Relaxed structures: R-3c PrAlO3(11-20) on F-43m CdS(110)

2 cells of PrAlO3(11-20) on 3 of CdS(110), with [2-201] along [1-1-2]; the film is strained by −4.0% and −4.8% in the plane and +2.7% along its normal. The learned potential PET-MAD placed the film on the substrate, for up to three pairs of terminations. DFT then relaxed up to 6 Å on each side of the interface, with the rest of the substrate held and the rest of the film rigid, and the same atoms of each slab alone.

The interface (28 Al, 33 Cd, 84 O, 28 Pr and 33 S atoms), relaxed in r2SCAN+rVV10:
206
Lattice="4.1451 5.862 0 -8.2902 5.862 0 0 0 56" pbc="T T F"
S -2.065 1.59 7.346
S -6.21 7.452 7.346
S -2.065 7.452 7.346
Cd 0.007 0.443 7.995
Cd -4.138 6.305 7.995
Cd 0.007 6.305 7.995
Cd -2.067 2.965 9.443
Cd 2.078 2.965 9.443
Cd -2.067 8.827 9.443
S -4.14 4.418 9.612
S 0.005 4.418 9.612
S -4.14 10.28 9.612
S -2.069 1.511 11.584
S -6.214 7.373 11.584
S -2.069 7.373 11.584
Cd 0.003 0.048 11.678
Cd -4.142 5.91 11.678
Cd 0.003 5.91 11.678
Cd -2.072 2.931 13.688
Cd 2.072 2.931 13.688
S -4.145 4.396 13.688
S 0 4.397 13.688
Cd -2.072 8.793 13.688
S -4.145 10.258 13.688
Cd 0 0 15.761
S -2.073 1.466 15.761
Cd -4.145 5.862 15.761
Cd 0 5.862 15.761
S -6.218 7.327 15.761
S -2.073 7.328 15.761
Cd -2.072 2.931 17.833
Cd 2.072 2.931 17.833
S -4.145 4.396 17.833
S 0 4.397 17.833
Cd -2.072 8.793 17.833
S -4.145 10.258 17.833
Cd 0 0 19.906
S -2.073 1.466 19.906
Cd -4.145 5.862 19.906
Cd 0 5.862 19.906
S -6.218 7.327 19.906
S -2.073 7.328 19.906
Cd -2.072 2.931 21.978
Cd 2.072 2.931 21.978
S -4.145 4.396 21.978
S 0 4.397 21.978
Cd -2.072 8.793 21.978
S -4.145 10.258 21.978
Cd -0.021 0.1 23.97
Cd -4.113 5.848 24.038
S -2.059 7.315 23.981
S -2.116 1.513 24.138
Cd -0.002 5.853 24.058
S -6.177 7.34 24.064
S -0.078 4.269 26.026
Cd -1.939 8.829 26
S -4.044 10.269 25.99
Cd 2.102 3.054 26.067
S -4.104 4.478 26.166
Cd -2.172 2.833 26.386
Cd -8.094 6.099 27.77
Cd -4.185 6.387 27.802
S -1.85 7.233 27.879
Cd 0.056 5.604 28.152
S -6.234 7.747 28.315
S 2.1 7.158 28.416
O 0.17 3.901 29.799
O -4.117 11.415 29.903
O -3.874 6.542 29.994
O -0.121 8.713 29.981
O 0.041 6.205 30.703
O -4.008 9.05 30.738
Pr 2.187 4.689 30.771
Pr -1.968 7.646 30.803
Pr 0.092 1.802 30.891
Al 1.001 7.726 31.009
Al -0.801 4.672 31.139
Al -4.946 7.535 31.086
O -1.952 3.267 31.194
Pr -4.048 4.672 31.205
O -6.13 6.128 31.22
Al -3.145 10.584 31.16
O 2.182 6.699 32.1
O -6.132 8.55 32.124
O -1.956 5.616 32.264
O -1.984 9.64 32.277
O 0.134 4.173 32.554
O -4.085 7.07 32.619
O 0.15 8.178 32.601
O -4.069 11.075 32.585
O 0.096 1.768 33.441
O -4.042 4.692 33.611
Al 1.131 3.232 33.742
Al 3.212 6.16 33.739
Pr -1.958 3.235 33.752
Pr -6.133 6.15 33.76
Al -3.015 6.176 33.804
Pr 0.106 6.17 33.836
Pr -4.046 9.082 33.847
Al -0.923 9.07 33.804
O 2.17 4.697 34.036
O -1.969 7.623 34.056
O 2.212 7.061 35.046
O -6.157 8.191 35.049
O -1.998 5.27 35.086
O -1.944 9.977 35.09
O 0.057 3.775 35.22
O 0.143 8.523 35.248
O -4.003 11.477 35.226
O -4.082 6.726 35.252
O 0.101 6.16 36.281
O -4.044 9.091 36.281
Al -0.936 4.694 36.53
Pr 2.175 4.695 36.5
Al -5.081 7.625 36.53
Pr -1.97 7.626 36.5
Al 1.137 7.625 36.53
Al -3.008 10.556 36.53
Pr 0.102 1.763 36.562
Pr -4.043 4.694 36.562
O -1.972 3.229 36.78
O -6.117 6.159 36.78
O 0.186 4.094 37.925
O -1.887 5.558 37.876
O 2.088 6.764 37.878
O -3.96 7.025 37.925
O 0.015 8.228 37.922
O -6.032 8.489 37.876
O -2.057 9.695 37.878
O -4.13 11.159 37.922
O 0.101 1.763 39.02
O -4.044 4.694 39.02
Pr -1.97 3.229 39.24
Pr -6.115 6.16 39.24
Al 1.137 3.229 39.27
Al -3.008 6.16 39.27
Pr 0.102 6.16 39.302
Al 3.209 6.16 39.27
Pr -4.043 9.091 39.302
Al -0.936 9.091 39.27
O 2.173 4.694 39.519
O -1.972 7.625 39.519
O -2.057 5.299 40.618
O 2.258 7.023 40.615
O -6.202 8.23 40.618
O -1.887 9.954 40.615
O 0.015 3.832 40.661
O -4.13 6.763 40.661
O 0.185 8.49 40.664
O -3.96 11.421 40.664
O 0.101 6.16 41.759
O -4.044 9.091 41.759
Pr 0.102 1.763 42.041
Pr -4.043 4.694 42.041
Al -0.936 4.694 42.009
Pr 2.175 4.695 41.979
Al -5.081 7.625 42.009
Pr -1.97 7.626 41.979
Al 1.137 7.625 42.009
Al -3.008 10.556 42.009
O -1.972 3.229 42.259
O -6.117 6.159 42.259
O -1.935 5.575 43.316
O 2.134 6.745 43.318
O -6.08 8.506 43.316
O -2.011 9.676 43.318
O 0.135 4.103 43.448
O -4.01 7.034 43.448
O 0.066 8.22 43.445
O -4.079 11.151 43.445
O 0.098 1.765 44.556
O -4.047 4.696 44.556
Pr -1.97 3.231 44.707
Pr -6.116 6.162 44.707
Al 1.134 3.233 44.772
Al -3.011 6.164 44.772
Pr 0.102 6.161 44.799
Al 3.21 6.157 44.772
Pr -4.043 9.092 44.799
Al -0.935 9.088 44.772
O 2.173 4.695 44.964
O -1.972 7.626 44.964
O -1.971 5.281 45.975
O 2.168 7.039 45.973
O -6.116 8.212 45.975
O -1.977 9.97 45.973
O 0.083 3.844 46.326
O -4.062 6.775 46.326
O 0.116 8.482 46.328
O -4.029 11.413 46.328
Pr 2.172 4.697 47.544
Al -1.112 4.782 47.461
O 0.098 6.162 47.513
Al 1.31 7.543 47.46
Pr -1.973 7.628 47.544
Al -5.257 7.713 47.461
O -4.047 9.093 47.513
Al -2.835 10.474 47.46
Pr 0.1 1.766 47.723
Pr -4.045 4.697 47.723
O -1.971 3.23 47.832
O -6.116 6.161 47.832
O -2.2 5.665 48.643
O 2.399 6.657 48.642
O -6.345 8.596 48.643
O -1.746 9.588 48.642

The strained slab of R-3c PrAlO3(11-20) alone (28 Al, 84 O and 28 Pr atoms), relaxed in r2SCAN+rVV10:
140
Lattice="4.1451 5.862 0 -8.2902 5.862 0 0 0 32" pbc="T T F"
O 0.344 3.709 6.667
O 4.002 5.684 6.667
O -3.801 6.639 6.667
O -0.143 8.615 6.667
O 0.1 6.162 7.455
O -4.045 9.093 7.455
Pr 2.173 4.696 7.62
Pr -1.972 7.627 7.62
Pr 0.1 1.765 7.779
O -1.972 3.231 7.822
Al -0.748 4.608 7.812
Pr -4.045 4.696 7.779
O -6.117 6.162 7.822
Al -4.894 7.539 7.812
Al 0.949 7.715 7.811
Al -3.196 10.646 7.811
O -1.956 5.57 8.945
O 2.156 6.753 8.945
O -6.101 8.501 8.945
O -1.989 9.684 8.945
O 0.088 4.136 9.332
O -4.057 7.067 9.332
O 0.112 8.187 9.331
O -4.033 11.118 9.331
O 0.1 1.765 10.271
O -4.045 4.696 10.271
Pr -1.972 3.231 10.468
Al 1.131 3.229 10.514
Pr -6.117 6.162 10.468
Al -3.014 6.16 10.514
Al 3.214 6.163 10.514
Al -0.931 9.094 10.514
Pr 0.1 6.162 10.568
Pr -4.045 9.093 10.568
O 2.173 4.696 10.752
O -1.972 7.627 10.752
O -2.002 5.268 11.804
O 2.203 7.055 11.805
O -6.147 8.199 11.804
O -1.942 9.986 11.805
O 0.064 3.789 11.972
O -4.081 6.72 11.972
O 0.136 8.534 11.972
O -4.009 11.465 11.972
O 0.1 6.162 13.012
O -4.045 9.093 13.012
Pr 2.174 4.697 13.232
Pr -1.971 7.628 13.232
Pr 0.101 1.765 13.294
Pr -4.044 4.696 13.294
Al -0.937 4.696 13.262
Al -5.082 7.627 13.262
Al 1.136 7.627 13.262
Al -3.009 10.558 13.262
O -1.973 3.231 13.511
O -6.118 6.162 13.511
O -1.888 5.559 14.607
O 2.087 6.766 14.61
O -6.033 8.491 14.607
O -2.058 9.697 14.61
O 0.185 4.096 14.656
O -3.961 7.027 14.656
O 0.014 8.23 14.653
O -4.131 11.161 14.653
O 0.1 1.765 15.751
O -4.045 4.696 15.751
Pr -1.971 3.231 15.971
Al 1.136 3.231 16.001
Pr -6.116 6.162 15.971
Al -3.009 6.162 16.001
Pr 0.101 6.162 16.033
Al 3.208 6.162 16.001
Pr -4.044 9.093 16.033
Al -0.937 9.093 16.001
O 2.172 4.696 16.251
O -1.973 7.627 16.251
O -2.058 5.301 17.349
O 2.257 7.025 17.346
O -6.203 8.232 17.349
O -1.888 9.956 17.346
O 0.014 3.834 17.392
O -4.131 6.765 17.392
O 0.185 8.492 17.395
O -3.961 11.423 17.395
O 0.1 6.162 18.491
O -4.045 9.093 18.491
Al -0.937 4.696 18.741
Pr 2.174 4.697 18.71
Al -5.082 7.627 18.741
Pr -1.971 7.628 18.71
Al 1.136 7.627 18.74
Al -3.009 10.558 18.74
Pr 0.101 1.765 18.773
Pr -4.044 4.696 18.773
O -1.973 3.231 18.99
O -6.118 6.162 18.99
O -1.936 5.577 20.048
O 2.133 6.747 20.049
O -6.081 8.508 20.048
O -2.012 9.678 20.049
O 0.134 4.105 20.179
O -4.011 7.036 20.179
O 0.065 8.222 20.177
O -4.08 11.153 20.177
O 0.097 1.767 21.288
O -4.048 4.698 21.288
Pr -1.972 3.233 21.438
Pr -6.117 6.164 21.438
Al 1.133 3.235 21.504
Al -3.012 6.166 21.504
Pr 0.101 6.163 21.53
Al 3.209 6.159 21.503
Pr -4.044 9.094 21.53
Al -0.936 9.09 21.503
O 2.172 4.697 21.696
O -1.973 7.628 21.696
O -1.972 5.283 22.706
O 2.167 7.041 22.705
O -6.117 8.214 22.706
O -1.978 9.972 22.705
O 0.082 3.846 23.057
O -4.063 6.777 23.057
O 0.115 8.484 23.06
O -4.03 11.415 23.06
Al -1.113 4.784 24.192
O 0.097 6.164 24.244
Al 1.309 7.545 24.191
Al -5.258 7.715 24.192
O -4.048 9.095 24.244
Al -2.836 10.476 24.191
Pr 2.171 4.699 24.276
Pr -1.974 7.63 24.276
Pr 0.099 1.768 24.454
Pr -4.046 4.699 24.454
O -1.972 3.232 24.564
O -6.117 6.163 24.564
O -2.201 5.667 25.375
O 2.398 6.659 25.373
O -6.346 8.598 25.375
O -1.747 9.59 25.373

The interface (28 Al, 33 Cd, 84 O, 28 Pr and 33 S atoms), relaxed in r2SCAN+rVV10:
206
Lattice="4.1451 5.862 0 -8.2902 5.862 0 0 0 56" pbc="T T F"
S -2.065 1.59 7.317
S -6.21 7.452 7.317
S -2.065 7.452 7.317
Cd 0.007 0.443 7.965
Cd -4.138 6.305 7.965
Cd 0.007 6.305 7.965
Cd -2.067 2.965 9.414
Cd 2.078 2.965 9.414
Cd -2.067 8.827 9.414
S -4.14 4.418 9.583
S 0.005 4.418 9.583
S -4.14 10.28 9.583
Cd 0.003 0.048 11.648
S -2.069 1.511 11.554
Cd -4.142 5.91 11.648
Cd 0.003 5.91 11.648
S -6.214 7.373 11.554
S -2.069 7.373 11.554
Cd -2.072 2.931 13.658
Cd 2.072 2.931 13.658
S -4.145 4.396 13.658
S 0 4.397 13.658
Cd -2.072 8.793 13.658
S -4.145 10.258 13.658
Cd 0 0 15.731
S -2.073 1.466 15.731
Cd -4.145 5.862 15.731
Cd 0 5.862 15.731
S -6.218 7.327 15.731
S -2.073 7.328 15.731
Cd -2.072 2.931 17.803
Cd 2.072 2.931 17.803
S -4.145 4.396 17.803
S 0 4.397 17.803
Cd -2.072 8.793 17.803
S -4.145 10.258 17.803
Cd 0 0 19.876
S -2.073 1.466 19.876
Cd -4.145 5.862 19.876
Cd 0 5.862 19.876
S -6.218 7.327 19.876
S -2.073 7.328 19.876
Cd -2.072 2.931 21.949
Cd 2.072 2.931 21.949
S -4.145 4.396 21.949
S 0 4.397 21.949
Cd -2.072 8.793 21.949
S -4.145 10.258 21.949
Cd -0.112 5.978 23.929
S 2.06 7.235 23.909
Cd -4.175 5.916 23.969
S -6.259 7.326 24.004
Cd -4.127 11.622 24.115
S -2.154 7.446 24.165
Cd -2.393 3.096 25.746
S -0.12 4.164 25.69
Cd 2.127 3.017 25.991
S -4.434 4.524 26.092
S -4.126 10.324 26.344
Cd -2.098 8.621 26.53
S 1.469 7.443 27.668
Cd -0.417 0.71 27.845
Cd 0.016 5.404 27.764
Cd -4.473 6.201 27.981
S -6.554 7.758 28.23
S -2.009 6.817 28.39
O 0.722 5.449 29.883
O -5.326 5.64 29.922
O -1.274 2.869 29.999
O -3.589 8.637 29.986
O 3.215 6.127 30.489
Pr 0.926 7.696 30.577
O -0.991 9.083 30.642
Pr -3.144 10.629 30.916
Al -2.27 7.816 31.012
Al -0.239 1.908 31.125
Pr -1.126 4.807 31.128
Al 1.927 4.88 31.11
Pr -5.298 7.696 31.06
O 1.048 3.246 31.245
Al -4.352 4.784 31.169
O -3.142 6.181 31.218
O -3.277 3.88 32.34
O -1.014 7.115 32.31
O -5.146 10.078 32.34
O -7.469 6.814 32.358
O -1.212 2.385 32.541
O -5.374 5.332 32.522
O 1.09 5.687 32.465
O -3.05 8.571 32.515
O -1.119 4.78 33.524
O -5.289 7.72 33.51
Al -2.183 3.306 33.784
Pr 0.932 3.317 33.782
Al -6.33 6.248 33.802
Pr -3.205 6.263 33.772
Al -0.095 6.277 33.759
Pr -1.117 9.146 33.84
Al -4.245 9.191 33.784
Pr 3.013 6.245 33.869
O 0.907 7.736 34.116
O -3.232 10.662 34.095
O -1.264 6.851 35.128
O -5.405 9.779 35.14
O -1.048 2.735 35.19
O -3.112 4.212 35.152
O 0.825 5.397 35.185
O -5.19 5.671 35.183
O -7.263 7.136 35.16
O -3.329 8.325 35.2
O 3.009 6.251 36.295
O -1.136 9.183 36.295
Al -0.1 1.855 36.545
Al -4.245 4.786 36.545
Al 1.973 4.786 36.545
Al -2.172 7.717 36.545
Pr 0.937 7.719 36.515
Pr -3.208 10.65 36.515
Pr -1.136 4.787 36.577
Pr -5.281 7.718 36.577
O 0.936 3.321 36.794
O -3.209 6.252 36.794
O -1.228 2.464 37.893
O -3.302 3.929 37.936
O -5.374 5.395 37.893
O 1.033 5.643 37.939
O -7.447 6.861 37.936
O -1.041 7.108 37.89
O -3.112 8.574 37.939
O -5.186 10.039 37.89
O -1.136 4.786 39.034
O -5.281 7.717 39.034
Al -2.172 3.32 39.284
Pr 0.936 3.322 39.254
Al -6.317 6.251 39.284
Pr -3.208 6.253 39.254
Al -0.1 6.252 39.284
Pr 3.009 6.253 39.316
Al -4.245 9.182 39.284
Pr -1.136 9.184 39.316
O 0.936 7.717 39.534
O -3.209 10.648 39.534
O -1.041 2.711 40.629
O -5.186 5.642 40.629
O -1.228 6.861 40.632
O -5.374 9.792 40.632
O -3.112 4.177 40.678
O 0.843 5.395 40.675
O -7.257 7.108 40.678
O -3.302 8.326 40.675
O 3.009 6.251 41.774
O -1.136 9.183 41.774
Al -0.1 1.855 42.023
Al -4.245 4.786 42.023
Al 1.973 4.786 42.023
Al -2.172 7.717 42.023
Pr 0.937 7.719 41.993
Pr -3.208 10.65 41.993
Pr -1.136 4.787 42.056
Pr -5.281 7.718 42.056
O 0.936 3.321 42.273
O -3.209 6.252 42.273
O -1.236 2.486 43.368
O -3.316 3.943 43.424
O -5.381 5.418 43.368
O 1.015 5.64 43.39
O -7.461 6.874 43.424
O -1.054 7.11 43.403
O -3.13 8.571 43.39
O -5.199 10.041 43.403
O -1.155 4.801 44.549
O -5.3 7.732 44.549
Pr 0.949 3.316 44.713
Pr -3.196 6.247 44.713
Al -2.179 3.33 44.794
Pr 3.015 6.248 44.803
Al -6.324 6.261 44.794
Al -0.108 6.255 44.793
Al -4.253 9.186 44.793
Pr -1.13 9.179 44.803
O 0.943 7.714 44.995
O -3.202 10.645 44.995
O -1.018 2.665 46.062
O 0.891 5.383 46.073
O -5.163 5.596 46.062
O -3.254 8.314 46.073
O -3.127 4.145 46.24
O -1.201 6.887 46.227
O -7.272 7.076 46.24
O -5.346 9.818 46.227
Al -0.175 1.96 47.482
Al 1.849 4.827 47.485
Al -4.32 4.891 47.482
Al -2.296 7.758 47.485
O 3.153 6.151 47.598
Pr 0.977 7.692 47.552
O -0.992 9.082 47.598
Pr -3.169 10.623 47.552
Pr -1.103 4.768 47.762
Pr -5.248 7.699 47.762
O 1.104 3.206 47.937
O -3.041 6.137 47.937
O -1.384 2.701 48.647
O -5.529 5.632 48.647
O 0.75 5.719 48.654
O -3.395 8.65 48.654

The strained slab of R-3c PrAlO3(11-20) alone (28 Al, 84 O and 28 Pr atoms), relaxed in r2SCAN+rVV10:
140
Lattice="4.1451 5.862 0 -8.2902 5.862 0 0 0 32" pbc="T T F"
O -1.374 2.827 6.669
O 0.63 5.659 6.679
O -5.52 5.758 6.669
O -3.515 8.59 6.679
O 3.162 6.141 7.332
O -0.983 9.072 7.332
Pr 0.932 7.718 7.591
Pr -3.213 10.649 7.591
Al -0.276 1.912 7.798
O 1.044 3.238 7.759
Al -4.421 4.843 7.798
Pr -1.139 4.783 7.771
Al 1.86 4.926 7.803
O -3.101 6.169 7.759
Pr -5.284 7.714 7.771
Al -2.285 7.856 7.803
O -3.335 3.959 9.088
O -7.48 6.891 9.088
O -1.083 7.123 9.072
O -5.228 10.054 9.072
O -1.238 2.437 9.227
O -5.383 5.368 9.226
O 1.047 5.646 9.241
O -3.098 8.577 9.241
O -1.153 4.792 10.239
O -5.298 7.724 10.239
Al -2.209 3.338 10.507
Pr 0.914 3.329 10.473
Al -6.354 6.269 10.507
Pr -3.231 6.26 10.473
Al -0.137 6.274 10.506
Al -4.282 9.205 10.506
Pr 2.996 6.257 10.572
Pr -1.149 9.188 10.572
O 0.882 7.75 10.789
O -3.263 10.681 10.789
O -1.074 2.742 11.896
O -3.139 4.217 11.88
O 0.79 5.418 11.922
O -5.22 5.673 11.896
O -1.292 6.868 11.854
O -7.284 7.148 11.88
O -3.355 8.349 11.922
O -5.437 9.799 11.854
O 2.981 6.265 13.011
O -1.164 9.196 13.011
Pr 0.909 7.733 13.23
Pr -3.236 10.664 13.23
Al -0.127 1.869 13.261
Al -4.272 4.8 13.261
Pr -1.164 4.801 13.293
Al 1.945 4.8 13.261
Pr -5.309 7.732 13.293
Al -2.2 7.731 13.261
O 0.909 3.334 13.51
O -3.236 6.265 13.51
O -1.256 2.478 14.609
O -5.401 5.409 14.609
O -1.069 7.121 14.606
O -5.214 10.052 14.606
O -3.33 3.943 14.652
O 1.005 5.657 14.655
O -7.475 6.874 14.652
O -3.14 8.588 14.655
O -1.164 4.8 15.75
O -5.309 7.731 15.75
Al -2.2 3.334 16
Pr 0.909 3.336 15.97
Al -6.345 6.265 16
Pr -3.236 6.267 15.97
Al -0.127 6.265 16
Pr 2.981 6.266 16.032
Al -4.272 9.196 16
Pr -1.164 9.197 16.032
O 0.909 7.731 16.25
O -3.236 10.662 16.25
O -1.069 2.725 17.345
O -5.214 5.656 17.345
O -1.256 6.875 17.348
O -5.401 9.806 17.348
O -3.14 4.191 17.394
O 0.815 5.409 17.391
O -7.285 7.122 17.394
O -3.33 8.34 17.391
O 2.981 6.265 18.49
O -1.164 9.196 18.49
Al -0.127 1.869 18.739
Al -4.272 4.8 18.739
Al 1.945 4.8 18.739
Al -2.2 7.731 18.739
Pr 0.909 7.733 18.709
Pr -3.236 10.664 18.709
Pr -1.164 4.801 18.771
Pr -5.309 7.732 18.771
O 0.909 3.334 18.989
O -3.236 6.265 18.989
O -1.264 2.5 20.084
O -3.343 3.957 20.14
O -5.409 5.431 20.084
O 0.987 5.654 20.106
O -7.488 6.888 20.14
O -1.082 7.124 20.119
O -3.158 8.585 20.106
O -5.227 10.055 20.119
O -1.183 4.814 21.265
O -5.328 7.745 21.265
Pr 0.921 3.33 21.429
Pr -3.224 6.261 21.429
Al -2.207 3.344 21.51
Al -6.352 6.274 21.51
Al -0.135 6.268 21.509
Pr 2.987 6.262 21.519
Al -4.281 9.199 21.509
Pr -1.158 9.193 21.519
O 0.915 7.727 21.711
O -3.23 10.658 21.711
O -1.045 2.679 22.778
O 0.863 5.397 22.789
O -5.19 5.61 22.778
O -3.282 8.328 22.789
O -1.229 6.901 22.943
O -5.374 9.832 22.943
O -3.154 4.159 22.956
O -7.299 7.09 22.956
Al -0.203 1.974 24.198
Al 1.821 4.841 24.201
Al -4.348 4.905 24.198
Al -2.324 7.772 24.201
O 3.125 6.165 24.314
Pr 0.949 7.706 24.268
O -1.02 9.096 24.314
Pr -3.196 10.637 24.268
Pr -1.131 4.782 24.478
Pr -5.276 7.713 24.478
O 1.076 3.219 24.653
O -3.069 6.15 24.653
O -1.412 2.714 25.363
O -5.557 5.645 25.363
O 0.722 5.733 25.37
O -3.423 8.664 25.37
